Relaxed structures from a DFT study of an O vacancy near the interface of SiO2 on 4H-SiC(11-20)

They can include metastable forms and reference structures, such as a clean host or a free molecule. Learned potentials proposed many of the starting structures, and made any amorphous part.

A periodic cell (C80H4O56Si106, charge +1, net moment 1 μB), relaxed in HSE06:
246
Lattice="10.6618 0 0 0 10.0772 0 0.455 0.5969 26.1351" pbc="T T T"
C 8.118 2.116 0.543
Si 2.79 0.142 0.637
C 2.834 2.058 0.598
Si 8.106 0.214 0.748
Si 4.568 5.167 0.727
C 4.534 7.061 0.651
C 10.028 7.216 0.74
Si 6.326 7.605 0.691
C 6.404 9.515 0.665
Si 1.034 2.633 0.779
Si 6.338 2.725 0.793
C 0.939 4.527 0.781
C 6.338 4.591 0.843
Si 9.923 5.34 0.807
C 1.061 9.511 0.764
Si 1.16 7.666 0.899
Si 5.433 0.144 2.197
Si 0.131 0.169 2.247
Si 3.697 2.657 2.199
Si 9.029 2.725 2.164
C 3.681 4.542 2.244
C 7.263 7.101 2.235
C 3.663 9.604 2.202
C 9.018 9.649 2.226
C 5.463 2.03 2.268
C 0.125 2.051 2.267
C 9.029 4.616 2.282
Si 1.91 5.154 2.298
Si 7.251 5.218 2.334
Si 3.709 7.701 2.256
Si 9.037 7.761 2.252
C 1.972 7.026 2.373
C 2.793 2.051 3.745
C 8.133 2.082 3.726
C 6.352 9.609 3.736
Si 2.795 0.159 3.762
Si 8.122 0.19 3.769
Si 1.014 2.675 3.805
Si 6.35 2.676 3.798
C 1.016 4.556 3.823
C 6.347 4.565 3.824
Si 4.575 5.191 3.791
Si 9.912 5.207 3.822
C 4.606 7.091 3.775
C 9.912 7.109 3.786
Si 1.032 7.713 3.834
Si 6.371 7.725 3.782
C 1.023 9.602 3.774
Si 0.129 0.164 5.319
Si 5.459 0.162 5.298
C 0.125 2.054 5.328
C 5.46 2.054 5.32
Si 3.683 2.677 5.301
Si 9.016 2.688 5.302
C 3.685 4.567 5.319
C 9.016 4.575 5.336
Si 1.912 5.198 5.347
Si 7.24 5.203 5.348
C 1.919 7.093 5.349
C 7.25 7.098 5.314
Si 3.695 7.718 5.314
Si 9.02 7.729 5.324
C 3.686 9.606 5.295
C 9.01 9.619 5.298
Si 2.794 0.163 6.841
Si 8.122 0.169 6.844
C 2.791 2.057 6.833
C 8.122 2.062 6.837
C 4.582 7.095 6.841
Si 6.355 7.723 6.85
C 6.348 9.611 6.833
Si 1.015 2.682 6.868
Si 6.346 2.683 6.861
C 1.02 4.57 6.872
C 6.35 4.571 6.87
Si 4.576 5.201 6.86
Si 9.909 5.206 6.868
C 9.912 7.102 6.852
Si 1.025 7.723 6.873
C 1.017 9.611 6.851
C 5.454 2.06 8.392
C 10.783 2.062 8.403
Si 3.677 2.682 8.377
Si 9.009 2.687 8.387
C 3.686 4.571 8.39
C 9.017 4.575 8.392
Si 1.913 5.204 8.407
Si 7.243 5.206 8.4
C 1.916 7.099 8.397
C 7.247 7.1 8.379
Si 3.691 7.721 8.376
Si 9.02 7.727 8.388
C 3.68 9.61 8.374
C 9.01 9.616 8.376
Si 5.455 10.243 8.379
Si 10.786 10.246 8.391
C 2.781 2.056 9.9
C 8.113 2.063 9.919
Si 1.008 2.688 9.949
Si 6.338 2.686 9.936
C 1.024 4.575 9.941
C 6.355 4.574 9.933
Si 4.58 5.202 9.927
Si 9.913 5.208 9.922
C 4.588 7.095 9.896
C 9.919 7.102 9.916
Si 1.027 7.728 9.929
Si 6.361 7.726 9.912
C 1.008 9.62 9.927
C 6.341 9.615 9.913
Si 2.785 10.241 9.914
Si 8.117 10.246 9.914
Si 3.662 2.68 11.431
C 7.276 7.104 11.435
Si 3.698 7.713 11.422
C 3.672 9.602 11.448
C 9.001 9.622 11.445
Si 5.435 10.252 11.447
C 5.437 2.066 11.474
C 10.766 2.08 11.505
Si 8.996 2.691 11.457
C 3.691 4.562 11.46
C 9.028 4.579 11.451
Si 1.925 5.21 11.475
Si 7.252 5.207 11.463
C 1.924 7.103 11.454
Si 9.045 7.735 11.453
Si 10.775 10.259 11.467
C 2.727 2.037 12.907
C 4.644 7.036 12.89
Si 6.376 7.741 12.942
C 8.076 2.048 12.987
Si 6.322 2.688 13.03
C 1.075 4.623 13.045
C 6.372 4.571 13.015
Si 4.592 5.16 13.003
Si 9.945 5.233 12.963
C 9.948 7.115 12.994
Si 1.066 7.746 13.001
C 0.992 9.622 12.999
C 6.297 9.631 12.976
Si 2.757 10.235 12.98
Si 8.075 10.229 12.975
Si 1.01 2.726 13.053
Si 3.561 2.598 14.429
Si 8.97 2.735 14.43
Si 3.849 7.688 14.382
C 9.028 4.615 14.47
Si 7.277 5.304 14.489
C 2.068 7.213 14.521
C 7.253 7.164 14.488
Si 9.013 7.707 14.513
C 3.706 9.529 14.475
C 8.978 9.561 14.454
Si 10.686 10.224 14.494
C 5.349 2.047 14.557
C 10.715 2.045 14.578
C 3.718 4.502 14.593
Si 1.986 5.332 14.591
Si 5.435 10.229 14.562
H 8.485 9.94 15.356
H 2.872 2.084 15.629
O 4.746 7.273 15.72
O 0.953 5.074 15.819
O 9.686 6.932 15.842
O 0.55 9.477 15.848
O 3.048 9.486 15.782
O 6.19 9.475 15.815
O 5.477 2.693 15.853
O 6.425 5.018 15.854
Si 10.009 5.326 15.899
Si 6.278 7.831 15.942
Si 1.773 8.422 15.936
O 8.459 2.345 15.959
O 0.339 2.447 15.962
Si 4.989 4.277 15.987
Si 9.696 2.825 16.915
O 9.602 4.438 17.206
O 1.639 7.639 17.335
O 4.39 4.579 17.45
O 6.906 7.515 17.413
O 9.72 2.093 18.325
Si 1.678 7.81 18.927
Si 7.104 8.181 18.874
O 8.546 8.937 18.95
Si 4.547 4.286 19.015
O 5.787 9.096 19.117
O 3.257 8.004 19.246
O 4.189 2.761 19.334
O 0.582 8.952 19.326
O 6.071 4.489 19.5
O 3.582 10.414 19.579
O 1.304 6.506 19.822
Si 4.339 9.039 19.829
Si 9.322 2.186 19.876
O 3.59 5.238 19.873
Si 9.789 9.283 19.932
O 7.791 2.606 20.097
O 7.153 7.162 20.123
Si 3.374 1.749 20.255
O 1.819 2.144 20.283
O 9.625 0.716 20.446
O 10.192 3.229 20.732
Si 6.897 3.793 20.701
Si 2.371 5.747 20.785
Si 1.004 3.046 21.336
O 7.729 4.991 21.404
O 9.684 8.489 21.358
O 4.563 8.707 21.4
O 1.644 4.51 21.509
Si 7.069 6.448 21.553
O 3.876 1.672 21.791
O 5.932 3.217 21.844
O 2.945 6.698 21.97
O 5.558 6.391 22.111
Si 4.333 7.426 22.358
Si 5.116 2.135 22.687
O 7.899 7.252 22.725
O 1.031 2.31 22.79
Si 9.012 8.379 22.78
O 6.099 0.855 22.993
O 4.361 7.91 23.894
O 8.186 2.035 23.97
O 10.08 8.345 23.962
Si 7.266 0.733 24.093
O 4.591 2.769 24.07
O 10.099 3.808 24.069
Si 0.909 3.139 24.171
O 2.301 3.976 24.34
O 7.624 4.558 24.461
Si 8.721 3.351 24.805
Si 3.698 3.599 25.133
Si 3.937 8.344 25.381
Si 10.252 8.99 25.449
O 4.372 5.034 25.53
Si 7.766 5.784 25.549
O 7.455 7.409 25.493
O 3.86 9.98 25.492
O 9.037 10.095 25.485
O 6.454 10.494 25.457
O 0.78 2.461 25.638
O 0.877 9.995 25.582
H 6.04 2.891 25.75
O 9.377 5.63 25.706
O 2.44 7.756 25.698
H 1.922 5.516 26.044

A periodic cell (C80H4O56Si106), relaxed in HSE06:
246
Lattice="10.6618 0 0 0 10.0772 0 0.455 0.5969 26.1351" pbc="T T T"
C 8.119 2.093 0.548
Si 2.803 0.124 0.635
C 2.844 2.04 0.6
C 6.421 9.487 0.607
Si 4.583 5.149 0.72
C 4.552 7.042 0.654
C 10.05 7.199 0.743
Si 6.346 7.589 0.676
C 1.077 9.488 0.749
Si 8.111 0.199 0.753
Si 1.044 2.61 0.772
Si 6.346 2.698 0.782
C 0.948 4.506 0.78
C 6.348 4.565 0.835
Si 9.933 5.328 0.797
Si 1.174 7.647 0.894
Si 9.034 2.708 2.148
Si 0.132 0.149 2.227
Si 5.45 0.122 2.156
Si 3.709 2.64 2.192
C 3.693 4.525 2.242
C 7.275 7.082 2.233
Si 3.722 7.684 2.249
Si 9.049 7.748 2.241
C 3.676 9.587 2.201
C 9.02 9.635 2.245
C 0.132 2.034 2.263
C 5.471 2.01 2.266
C 9.039 4.599 2.279
Si 1.92 5.137 2.291
Si 7.26 5.2 2.321
C 1.986 7.009 2.375
C 2.801 2.038 3.743
C 8.141 2.069 3.725
C 6.36 9.596 3.723
Si 2.805 0.145 3.751
Si 8.13 0.176 3.767
Si 1.02 2.66 3.795
Si 6.358 2.66 3.787
C 1.025 4.542 3.821
C 6.355 4.551 3.819
Si 4.585 5.178 3.782
Si 9.919 5.195 3.812
C 4.616 7.078 3.775
C 9.921 7.096 3.787
Si 1.041 7.7 3.826
Si 6.383 7.712 3.769
C 1.032 9.59 3.765
Si 0.136 0.153 5.307
Si 5.466 0.151 5.282
C 0.132 2.043 5.325
C 5.467 2.043 5.317
Si 3.689 2.667 5.292
Si 9.022 2.678 5.293
C 3.693 4.558 5.317
C 9.024 4.566 5.333
Si 1.92 5.188 5.339
Si 7.248 5.193 5.338
C 1.927 7.083 5.349
C 7.258 7.089 5.312
Si 3.704 7.707 5.307
Si 9.028 7.719 5.317
C 3.692 9.596 5.293
C 9.017 9.61 5.303
Si 2.801 0.156 6.834
Si 8.129 0.162 6.838
C 2.797 2.051 6.831
C 8.128 2.056 6.835
C 4.588 7.089 6.841
Si 6.362 7.717 6.842
C 1.023 9.605 6.847
C 6.353 9.605 6.828
Si 1.021 2.675 6.86
Si 6.351 2.675 6.853
C 1.027 4.564 6.87
C 6.356 4.565 6.866
Si 4.583 5.194 6.853
Si 9.915 5.199 6.861
C 9.918 7.095 6.852
Si 1.032 7.716 6.868
C 5.459 2.056 8.389
C 10.788 2.059 8.4
Si 3.682 2.678 8.371
Si 9.014 2.684 8.38
C 3.692 4.568 8.389
C 9.023 4.572 8.389
Si 1.918 5.201 8.402
Si 7.248 5.202 8.394
C 1.922 7.096 8.398
C 7.252 7.097 8.378
Si 3.697 7.718 8.373
Si 9.026 7.724 8.383
C 3.685 9.606 8.373
C 9.015 9.612 8.376
Si 5.46 10.239 8.37
Si 10.791 10.243 8.384
C 2.785 2.056 9.898
C 8.117 2.064 9.916
Si 1.012 2.688 9.943
Si 6.342 2.685 9.931
C 1.029 4.576 9.939
C 6.359 4.574 9.93
Si 4.585 5.202 9.924
Si 9.917 5.208 9.917
C 4.591 7.096 9.898
C 9.923 7.103 9.915
Si 1.032 7.728 9.928
Si 6.365 7.726 9.909
C 1.012 9.62 9.924
C 6.344 9.616 9.91
Si 2.789 10.241 9.911
Si 8.121 10.246 9.909
Si 3.665 2.683 11.428
C 9.032 4.582 11.447
C 7.277 7.107 11.436
Si 3.702 7.716 11.425
Si 9.048 7.739 11.449
C 9.003 9.626 11.443
Si 5.438 10.255 11.444
C 5.44 2.069 11.472
C 10.769 2.084 11.501
Si 8.999 2.694 11.452
C 3.695 4.565 11.46
Si 1.929 5.214 11.473
Si 7.255 5.211 11.459
C 1.928 7.107 11.458
C 3.674 9.606 11.45
Si 10.778 10.261 11.462
C 2.73 2.043 12.907
C 4.642 7.043 12.898
Si 6.377 7.747 12.944
C 8.077 2.056 12.981
Si 1.012 2.733 13.049
Si 6.323 2.695 13.027
C 1.08 4.631 13.044
C 6.374 4.578 13.011
Si 4.593 5.166 13.005
Si 9.948 5.241 12.957
C 9.952 7.122 12.99
Si 1.07 7.753 13.008
C 0.994 9.629 12.996
C 6.297 9.637 12.975
Si 2.759 10.24 12.984
Si 8.075 10.236 12.972
Si 3.563 2.607 14.43
Si 8.971 2.747 14.423
Si 3.85 7.696 14.396
C 8.98 9.571 14.448
C 9.032 4.627 14.461
Si 7.281 5.314 14.485
C 2.067 7.223 14.539
C 7.256 7.174 14.489
Si 9.014 7.717 14.507
C 3.703 9.536 14.485
Si 10.687 10.238 14.488
C 5.351 2.055 14.555
C 10.714 2.058 14.57
C 3.721 4.509 14.595
Si 1.989 5.341 14.594
Si 5.435 10.236 14.563
H 8.489 9.947 15.353
H 2.873 2.088 15.627
O 4.756 7.283 15.727
O 6.432 5.019 15.847
O 0.954 5.082 15.818
O 9.695 6.947 15.83
O 0.554 9.505 15.841
O 3.052 9.487 15.797
O 6.196 9.486 15.811
O 8.456 2.361 15.948
O 5.476 2.699 15.853
Si 10.01 5.342 15.891
O 0.333 2.466 15.951
Si 4.995 4.285 15.997
Si 6.289 7.843 15.956
Si 1.763 8.437 15.966
Si 9.69 2.847 16.91
O 9.59 4.462 17.191
O 6.932 7.536 17.415
O 1.569 7.695 17.378
O 4.407 4.6 17.454
O 9.72 2.139 18.321
Si 7.067 8.201 18.898
Si 4.548 4.338 19.035
Si 1.565 7.828 18.986
O 8.454 9.043 18.999
O 5.696 9.043 19.08
O 3.133 8.066 19.309
O 4.166 2.822 19.351
O 0.441 8.908 19.436
O 6.064 4.538 19.526
O 3.607 10.468 19.561
O 3.579 5.319 19.841
O 1.247 6.474 19.827
Si 4.278 9.057 19.843
Si 9.333 2.267 19.878
O 7.81 2.708 20.087
O 7.138 7.176 20.13
Si 9.666 9.34 20.054
Si 3.384 1.783 20.273
O 1.818 2.14 20.288
O 9.641 0.815 20.452
O 10.227 3.312 20.709
Si 6.9 3.862 20.738
Si 2.356 5.768 20.785
Si 1.019 3.057 21.337
O 7.719 5.058 21.45
O 4.525 8.736 21.409
O 1.71 4.496 21.52
O 9.414 8.675 21.491
Si 7.051 6.52 21.599
O 3.893 1.703 21.798
O 5.945 3.236 21.859
O 2.9 6.736 21.967
O 5.499 6.386 22.054
Si 4.306 7.436 22.35
Si 5.16 2.119 22.7
O 1.025 2.308 22.782
O 7.75 7.365 22.783
O 6.117 0.842 22.954
Si 8.704 8.675 22.953
O 4.363 7.894 23.893
Si 7.391 10.592 23.935
O 8.211 1.944 23.953
O 9.961 8.357 23.968
O 4.602 2.758 24.074
O 10.09 3.767 24.092
Si 0.902 3.111 24.177
O 2.296 3.95 24.352
O 7.63 4.503 24.468
Si 8.697 3.255 24.773
Si 3.705 3.579 25.127
Si 3.959 8.327 25.383
Si 10.284 8.964 25.421
O 6.538 10.416 25.37
O 4.371 5.017 25.533
Si 7.786 5.745 25.533
O 7.462 7.368 25.5
O 0.961 9.922 25.541
O 3.884 9.961 25.501
O 0.795 2.419 25.642
O 9.15 10.118 25.564
O 9.393 5.619 25.701
O 2.473 7.719 25.714
H 6.043 2.838 25.753
H 1.931 5.495 26.044

A periodic cell (C160H8O113Si212, charge +2), relaxed in HSE06:
493
Lattice="10.6618 10.0772 0 -10.6618 10.0772 0 0.455 0.5969 26.1351" pbc="T T T"
C -2.563 12.195 0.541
C 8.136 12.193 0.544
C -4.251 9.527 0.622
Si -7.857 10.233 0.635
Si 2.782 10.232 0.632
C -7.832 12.154 0.599
C 2.816 12.168 0.561
Si 4.572 5.192 0.748
C -6.111 7.083 0.665
C 4.55 7.085 0.667
C -0.622 7.21 0.743
Si -4.321 7.636 0.683
Si 6.347 7.603 0.704
C 6.42 9.511 0.738
Si -2.548 10.288 0.729
Si 8.138 10.254 0.736
Si 4.55 15.282 0.743
C -0.609 17.294 0.746
Si 1.033 2.639 0.779
C 0.939 4.53 0.793
C -4.343 4.58 0.804
Si -0.732 5.344 0.812
C -9.582 9.517 0.766
C 1.066 9.511 0.761
Si 1.002 12.713 0.772
Si -4.336 12.802 0.799
Si 6.413 12.818 0.84
C 0.928 14.611 0.799
Si -0.745 15.422 0.812
Si 1.168 7.665 0.902
C -4.326 14.674 0.857
Si 1.183 17.748 0.906
Si 0.141 0.168 2.249
Si -1.618 2.729 2.188
C -3.397 7.097 2.226
C 7.278 7.099 2.247
Si -1.617 7.767 2.244
C -6.99 9.616 2.203
C 3.667 9.621 2.202
C -1.653 9.653 2.237
C 9.029 9.651 2.24
Si -5.215 10.226 2.175
Si 0.119 10.243 2.237
Si 5.441 10.207 2.23
C 5.456 12.104 2.217
Si -6.965 12.744 2.204
Si -1.646 12.801 2.154
Si 3.68 12.752 2.178
C 0.129 2.051 2.27
C -1.635 4.615 2.286
C 3.684 4.552 2.257
Si -3.411 5.22 2.328
Si 1.913 5.161 2.307
Si -6.941 7.717 2.263
Si 3.714 7.711 2.263
C -5.204 12.112 2.276
C 0.115 12.128 2.264
C 3.681 14.629 2.25
C -1.636 14.694 2.285
Si 1.905 15.238 2.309
Si -3.411 15.294 2.345
Si -1.611 17.839 2.258
C 1.981 7.031 2.381
C 1.985 17.108 2.381
C -4.306 9.611 3.729
C -7.868 12.135 3.75
C 2.795 12.135 3.731
C -2.53 12.162 3.727
C 8.132 12.16 3.73
Si 1.018 2.679 3.811
C -4.316 4.567 3.814
C 1.016 4.56 3.828
Si -0.748 5.215 3.826
Si 4.577 5.198 3.799
C -6.05 7.096 3.779
C -0.747 7.113 3.787
C 4.612 7.099 3.781
Si -4.284 7.729 3.777
Si 1.035 7.718 3.835
Si 6.379 7.726 3.79
C -9.63 9.606 3.777
C 1.024 9.607 3.77
C 6.359 9.614 3.76
Si -7.858 10.244 3.762
Si 2.793 10.242 3.76
Si -2.537 10.268 3.77
Si 8.13 10.266 3.778
Si -4.312 12.755 3.8
Si 1.01 12.754 3.8
Si 6.354 12.762 3.791
C -4.315 14.645 3.834
C 1.017 14.635 3.828
Si -0.749 15.285 3.824
Si 4.573 15.277 3.795
C -0.74 17.187 3.791
Si 1.04 17.795 3.839
Si 0.136 0.166 5.322
C 0.127 2.056 5.33
Si -1.643 2.692 5.31
C -1.644 4.577 5.338
C 3.687 4.572 5.326
Si -3.417 5.207 5.346
C -3.407 7.1 5.311
C 7.257 7.1 5.321
Si -6.961 7.722 5.317
Si -1.637 7.732 5.325
Si 3.698 7.722 5.318
C -6.972 9.61 5.296
C -1.65 9.622 5.303
C 3.687 9.612 5.295
C 9.017 9.621 5.305
Si -5.198 10.241 5.294
Si 0.13 10.242 5.317
Si 5.461 10.239 5.309
C -5.199 12.132 5.323
C 0.129 12.132 5.326
C 5.46 12.133 5.305
Si -6.976 12.758 5.304
Si -1.645 12.766 5.301
Si 3.681 12.759 5.294
C 3.688 14.647 5.32
C -1.643 14.654 5.338
Si -1.635 17.807 5.328
Si 1.915 5.201 5.351
C 1.923 7.097 5.352
Si -3.418 15.281 5.354
Si 1.914 15.277 5.35
C 1.926 17.172 5.353
C -6.073 7.097 6.841
C 4.587 7.098 6.844
Si -4.301 7.725 6.849
C -4.309 9.612 6.832
C 6.352 9.614 6.841
Si -7.862 10.243 6.842
Si -2.535 10.247 6.846
Si 2.796 10.242 6.842
Si 8.127 10.247 6.849
C -7.868 12.136 6.836
C -2.536 12.14 6.838
C 2.795 12.136 6.828
C 8.124 12.141 6.839
Si 1.019 2.684 6.872
C -4.309 4.573 6.865
C 1.023 4.572 6.876
Si -0.75 5.208 6.871
Si 4.58 5.204 6.864
C -0.746 7.104 6.854
Si 1.03 7.725 6.876
Si 6.36 7.725 6.854
C -9.639 9.613 6.853
C 1.02 9.613 6.851
Si -4.312 12.76 6.863
Si 1.017 12.76 6.866
Si 6.349 12.763 6.856
C -4.309 14.65 6.874
C 1.024 14.648 6.874
Si -0.749 15.284 6.869
Si 4.58 15.281 6.859
C -0.744 17.18 6.855
Si 1.031 17.802 6.875
C 0.126 2.063 8.406
Si -1.648 2.688 8.39
C -1.64 4.576 8.393
C 3.69 4.572 8.393
Si -3.413 5.207 8.399
Si 1.917 5.205 8.41
C -3.408 7.1 8.377
C 1.922 7.101 8.4
C 7.253 7.101 8.381
Si -6.964 7.723 8.376
Si -1.635 7.727 8.39
Si 3.696 7.722 8.379
C -6.976 9.611 8.374
C -1.647 9.616 8.379
C 3.685 9.611 8.375
C 9.015 9.616 8.379
Si -5.201 10.243 8.379
Si 0.128 10.247 8.393
Si 5.459 10.244 8.383
C -5.204 12.137 8.394
C 0.126 12.14 8.402
C 5.458 12.138 8.387
Si -6.98 12.76 8.379
Si -1.648 12.765 8.387
Si 3.681 12.761 8.373
C 3.691 14.648 8.387
C -1.64 14.653 8.392
Si -3.414 15.283 8.403
Si 1.917 15.282 8.406
C 1.923 17.177 8.397
Si -1.635 17.804 8.39
Si 0.129 20.325 8.394
C -4.3 4.574 9.93
C 1.03 4.575 9.944
Si -0.743 5.207 9.925
Si 4.585 5.202 9.929
C -6.066 7.095 9.893
C -0.736 7.102 9.918
C 4.593 7.096 9.897
Si -4.293 7.726 9.912
Si 1.033 7.728 9.933
Si 6.367 7.726 9.914
C -9.648 9.62 9.928
C -4.314 9.615 9.913
C 1.014 9.619 9.928
C 6.347 9.616 9.915
Si -7.87 10.241 9.914
Si -2.539 10.245 9.916
Si 2.79 10.241 9.915
Si 8.123 10.246 9.917
C -7.875 12.133 9.902
C -2.543 12.14 9.92
C 2.787 12.133 9.896
C 8.119 12.141 9.923
Si -4.318 12.762 9.938
Si 1.013 12.764 9.948
Si 6.345 12.763 9.935
C -4.302 14.651 9.934
C 1.03 14.651 9.938
Si -0.744 15.284 9.921
Si 4.587 15.28 9.922
C -0.736 17.179 9.916
Si 1.034 17.806 9.928
Si 1.014 2.688 9.954
C -3.377 7.103 11.436
C 7.283 7.103 11.435
Si -6.954 7.712 11.42
Si 3.704 7.712 11.424
C -6.982 9.602 11.445
C -1.653 9.62 11.448
C 3.679 9.602 11.448
C 9.008 9.621 11.447
Si -5.218 10.251 11.448
Si 5.442 10.252 11.45
Si -6.993 12.756 11.433
Si 3.668 12.756 11.427
C -1.628 14.655 11.449
C 1.934 17.179 11.448
C 0.111 2.079 11.511
Si -1.659 2.69 11.463
C -1.626 4.577 11.455
C 3.696 4.561 11.46
Si -3.402 5.207 11.461
Si 1.93 5.208 11.479
C 1.931 7.102 11.458
Si -1.608 7.734 11.456
Si 0.12 10.257 11.469
C -5.218 12.142 11.476
C 5.445 12.143 11.473
C 0.11 12.156 11.504
Si -1.659 12.767 11.457
C 3.697 14.638 11.451
Si -3.404 15.283 11.462
Si 1.932 15.286 11.47
Si -1.61 17.812 11.453
Si 0.121 20.335 11.471
C -6.003 7.034 12.883
C 4.652 7.035 12.891
Si -4.273 7.741 12.944
Si 6.384 7.741 12.941
C -7.927 12.112 12.909
C 2.733 12.111 12.901
C -4.281 4.57 13.012
C 1.082 4.62 13.05
Si -0.71 5.229 12.969
Si 4.599 5.158 13.002
C -0.706 7.111 12.999
Si 1.074 7.744 13.007
C -4.355 9.63 12.978
C 0.999 9.62 13.002
C 6.305 9.631 12.979
Si -7.894 10.233 12.977
Si -2.577 10.226 12.979
Si 2.764 10.232 12.98
Si 8.084 10.227 12.978
C -2.578 12.124 12.987
C 8.085 12.123 12.993
Si -4.332 12.763 13.03
Si 6.331 12.764 13.029
C -4.283 14.647 13.013
C 1.081 14.698 13.037
Si 4.601 15.236 12.99
Si -0.709 15.308 12.958
C -0.703 17.19 12.991
Si 1.077 17.821 12.993
C 1.002 19.696 13.001
Si 1.017 2.722 13.063
Si 1.016 12.8 13.053
Si -1.684 2.727 14.442
Si -6.794 7.685 14.375
Si 3.857 7.686 14.384
Si -7.092 12.674 14.43
Si 3.567 12.674 14.42
Si -1.684 12.81 14.43
C -1.626 4.607 14.478
Si -3.375 5.304 14.489
C -3.398 7.164 14.495
C 2.076 7.211 14.529
C 7.265 7.162 14.484
Si -1.638 7.701 14.522
C -6.942 9.527 14.466
C 3.715 9.528 14.475
C -1.673 9.558 14.459
C 8.989 9.557 14.456
Si 0.034 10.221 14.5
Si 10.698 10.213 14.502
C -1.623 14.691 14.466
Si -3.374 15.38 14.485
C 2.085 17.284 14.502
Si -1.637 17.779 14.511
C 0.062 2.034 14.594
C 3.726 4.501 14.588
Si 1.993 5.329 14.595
Si -5.215 10.227 14.563
Si 5.444 10.227 14.563
C -5.304 12.124 14.558
C 0.061 12.119 14.582
C 5.355 12.123 14.555
C 3.724 14.577 14.566
Si 1.995 15.406 14.577
H -2.168 9.937 15.361
H 8.494 9.933 15.358
H -7.783 12.164 15.63
H 2.874 12.169 15.621
O -5.903 7.275 15.718
O 4.758 7.272 15.721
O -4.234 5.018 15.849
O 0.962 5.061 15.823
O -0.964 6.919 15.848
O -7.609 9.487 15.767
O -4.463 9.476 15.819
O 3.06 9.488 15.783
O 6.2 9.471 15.818
O 5.473 12.779 15.848
O 0.965 15.147 15.807
O -0.964 17.004 15.839
Si -0.644 5.312 15.91
Si 6.291 7.827 15.937
Si 1.787 8.422 15.946
O 0.561 9.472 15.852
O -5.179 12.774 15.853
O -4.226 15.096 15.85
Si -0.641 15.398 15.893
Si 1.793 18.482 15.915
O 0.557 19.525 15.852
O 0.341 2.424 15.985
Si -4.37 7.833 15.958
O -2.202 12.426 15.956
O 8.462 12.412 15.969
O 0.34 12.521 15.967
Si -5.664 14.359 15.978
Si 4.986 14.367 15.956
Si -0.966 2.802 16.937
Si -0.967 12.9 16.92
O -1.047 4.417 17.218
O -1.049 14.516 17.203
O 1.714 17.659 17.296
O 4.391 4.601 17.432
O -3.743 7.523 17.43
O 6.931 7.506 17.406
O 1.675 7.649 17.351
O 4.338 14.699 17.388
O -0.97 2.057 18.347
O -0.963 12.172 18.329
Si 1.725 7.83 18.945
Si -3.495 8.154 18.908
Si 7.165 8.152 18.865
O 8.643 8.853 18.927
Si 4.552 14.368 18.936
Si 1.808 17.886 18.875
O -2.041 8.875 18.979
Si -6.102 14.358 18.991
O -7.286 8.043 19.165
O 3.31 8.04 19.246
O -4.775 9.122 19.171
O 5.871 9.081 19.153
O 0.707 19.051 19.216
O -6.524 12.846 19.283
O 3.961 12.921 19.257
O 6.125 14.37 19.285
O 0.64 8.965 19.359
O -4.562 14.52 19.448
O 3.709 10.454 19.561
O -7.002 10.421 19.672
O 1.372 6.516 19.831
Si 4.404 9.053 19.837
O 1.436 16.616 19.822
Si -0.743 19.303 19.845
Si -1.341 2.094 19.91
O 3.657 5.253 19.881
Si -6.231 9.046 19.855
Si -1.347 12.229 19.886
O 3.779 15.419 19.869
Si -0.824 9.245 19.999
O -3.489 7.098 20.129
O 7.234 7.132 20.117
O -2.89 12.613 20.116
O 1.773 2.109 20.234
Si 3.263 11.833 20.178
O 1.679 12.084 20.229
O 7.772 12.516 20.162
Si -7.313 11.854 20.25
O 9.675 10.686 20.453
O -1.006 10.776 20.451
Si 6.877 13.784 20.585
O -0.501 13.319 20.728
Si -3.773 13.823 20.675
O -0.495 3.155 20.767
Si 2.422 5.735 20.787
Si 2.498 15.807 20.756
O -0.683 18.389 21.24
Si 1.007 3.022 21.32
O -2.944 4.874 21.293
Si 0.986 13.091 21.285
O 1.753 14.51 21.348
O -0.916 8.456 21.398
O -6.064 8.648 21.411
O 4.597 8.726 21.414
O -2.909 15.012 21.367
O 1.662 4.486 21.458
Si -3.528 16.475 21.529
Si -3.485 6.368 21.565
O 3.686 11.848 21.747
O 5.769 13.346 21.664
O -6.903 11.918 21.806
O -4.782 13.345 21.815
O 3.03 6.656 21.982
O 3.031 16.692 22.009
O -4.991 6.371 22.175
O 5.67 6.462 22.167
Si -6.242 7.376 22.384
Si 4.384 7.441 22.376
Si 4.887 12.423 22.601
Si -1.215 18.025 22.64
O -2.532 7.01 22.701
Si -5.624 12.302 22.692
O -2.544 17.22 22.666
O 1.058 2.311 22.788
Si -1.664 8.366 22.815
O 1.023 12.443 22.778
O -4.755 10.997 23.004
O -2.669 9.576 23.156
O 5.817 11.238 23.218
O -6.269 7.891 23.912
O 4.382 7.926 23.907
Si -3.47 10.732 23.947
O 4.442 13.177 23.948
O -0.453 18.417 23.933
O -0.558 3.803 24.024
O -0.535 8.275 23.979
O -2.601 12.105 23.962
O 8.071 12.189 24.077
O -6.093 12.979 24.067
O -0.662 13.859 24.052
Si 0.918 3.146 24.162
Si 0.819 13.24 24.165
O 2.27 4.028 24.358
O -3.047 4.592 24.445
O 2.142 14.188 24.363
Si 6.657 11.6 24.519
O -3.075 14.658 24.469
Si -1.909 3.43 24.819
Si -2.043 13.38 24.779
Si 3.553 13.828 25.123
Si 3.673 3.664 25.151
Si -6.703 8.354 25.384
Si 3.949 8.353 25.393
Si -0.367 8.976 25.417
O -4.186 10.463 25.403
Si -2.894 5.818 25.524
O -3.198 7.423 25.493
O 7.455 7.41 25.496
O -6.797 9.988 25.492
O 3.844 9.993 25.487
O -1.521 10.108 25.543
O 9.083 10.051 25.514
Si -0.367 19.071 25.464
O 0.768 2.477 25.633
O 4.34 5.095 25.557
O 0.956 9.952 25.554
O 6.387 10.44 25.556
O 0.753 12.542 25.626
H 6.168 12.832 25.552
O 4.291 15.208 25.556
Si -2.898 15.863 25.564
O 0.929 20.064 25.567
O -1.291 5.578 25.722
O 2.469 7.741 25.72
O -1.28 15.741 25.694
O 2.463 17.834 25.706
H -4.645 12.975 25.76
H 1.918 5.528 26.058
H 1.899 15.625 26.068
